Relaxed structures: Cd0.6875Mg0.3125S/Hg0.5Zn0.0625Cd0.4375S on Hg0.0625Mg0.9375S(001)

Each layer is strained to the substrate's lattice, and an alloy is one quasirandom cell.

Bulk Hg0.5Zn0.0625Cd0.4375S, strained in its (001) plane (7 Cd, 8 Hg, 16 S and 1 Zn atoms), relaxed in r2SCAN+rVV10:
32
Lattice="8.0087 0 0 0 8.0087 0 0 0 12.2762" pbc="T T T"
Cd 4.022 4.037 0.725
Hg 8.004 4.046 0.722
Hg 4.013 7.962 0.708
Hg 7.996 7.969 0.715
S 2.02 4.03 2.271
S 6.001 4.005 2.282
S 2.001 7.997 2.282
S 6.004 8.003 2.293
Hg 2.008 2.011 3.843
Hg 6.009 2.002 3.846
Cd 2 6.01 3.835
Hg 5.999 6.001 3.852
S 4.019 2.007 5.438
S 8.003 2.011 5.428
S 0.011 5.989 5.382
S 3.983 6.008 5.393
Cd 4.039 7.99 6.943
Cd 4.032 4.029 6.952
Cd 7.976 4.023 6.961
Hg 7.977 7.985 6.963
S 2.002 4.005 8.439
S 6.002 4.146 8.545
S 2.025 8.006 8.456
S 5.989 7.873 8.564
Hg 5.997 2.01 9.94
Cd 2.005 2.006 9.96
Cd 2.007 6.001 9.979
Zn 6.001 6.003 9.979
S 4.121 5.982 11.375
S 7.893 6.007 11.356
S 0.01 2.004 11.486
S 3.987 2.015 11.506

A superlattice of the two layers (27 Cd, 14 Hg, 6 Mg, 48 S and 1 Zn atoms), relaxed in r2SCAN:
96
Lattice="8.0087 0 0 0 8.0087 0 0 0 36.3687" pbc="T T T"
Mg 3.999 0.012 0.735
Cd 0.014 3.993 0.73
Cd 3.992 3.996 0.707
Cd 0.019 0.012 0.775
S 2.083 0.01 2.228
S 5.94 0.016 2.195
S 6.002 3.996 2.226
S 2.008 4 2.262
Cd 5.988 6.017 3.724
Cd 2.026 1.996 3.788
Cd 5.985 1.999 3.762
Cd 2.028 6.017 3.77
S 7.995 6.015 5.244
S 8.001 2.005 5.275
S 4.015 2.062 5.341
S 4.026 5.944 5.31
Mg 4.021 4.015 6.78
Cd 7.989 4.023 6.801
Cd 4.026 7.996 6.774
Cd 7.989 8.003 6.79
S 2.072 4.073 8.227
S 6.004 0.003 8.343
S 5.933 4.011 8.288
S 2.007 7.946 8.279
Cd 2.032 2.019 9.701
Mg 5.986 2.019 9.692
Mg 2.025 5.997 9.711
Mg 5.984 6 9.702
S 8.007 5.995 11.048
S 7.949 2.016 11.108
S 4.006 6.071 11.125
S 4.076 1.947 11.186
Cd 4.021 4.027 12.615
Cd 7.998 4.025 12.627
Mg 4.015 7.995 12.619
Cd 7.993 7.991 12.606
S 2.006 4.012 14.13
S 2.057 8.003 14.054
S 5.946 7.993 14.09
S 6.008 4.022 14.166
Cd 2.014 1.978 15.617
Cd 5.996 1.979 15.64
Cd 2.016 6.033 15.636
Cd 5.996 6.033 15.685
S 0.01 1.988 17.142
S 3.996 2.004 17.173
S 0.018 6.029 17.17
S 3.989 5.987 17.203
Hg 3.982 0.002 18.738
Hg 0.022 3.995 18.708
Cd 3.982 3.979 18.738
Hg 0.019 0.017 18.751
S 6.003 3.99 20.242
S 2.003 0.022 20.33
S 6.003 0.008 20.277
S 2.007 3.995 20.3
Hg 6.012 2.01 21.833
Cd 1.994 6.004 21.822
Hg 5.997 5.992 21.807
Hg 2.007 2.019 21.918
S 4.043 2.005 23.449
S 7.978 2.007 23.442
S 3.99 6.004 23.362
S 8.006 5.987 23.355
Cd 4.033 4.04 24.936
Cd 7.973 4.034 24.944
Cd 4.038 7.973 24.927
Hg 7.97 7.965 24.951
S 2 4.003 26.411
S 2.022 8.001 26.433
S 6.001 4.149 26.52
S 5.985 7.862 26.547
Cd 1.999 2.005 27.932
Hg 5.998 2.009 27.897
Cd 2.001 5.995 27.95
Zn 6 5.994 27.957
S 4.119 5.968 29.331
S 7.888 5.992 29.323
S 0.002 2.014 29.453
S 3.991 2.019 29.463
Hg 4.025 7.956 30.917
Hg 7.979 7.967 30.934
Cd 4.041 4.033 30.962
Hg 7.99 4.044 30.982
S 2.03 4.048 32.489
S 5.993 4.019 32.547
S 2.003 7.966 32.465
S 5.997 7.991 32.516
Hg 2.021 1.991 33.982
Hg 5.994 1.986 34.074
Cd 2.012 6.017 34.062
Hg 5.986 6.018 34.119
S 3.981 1.938 35.628
S 0.029 1.992 35.577
S 0.027 6.018 35.606
S 3.967 6.076 35.656
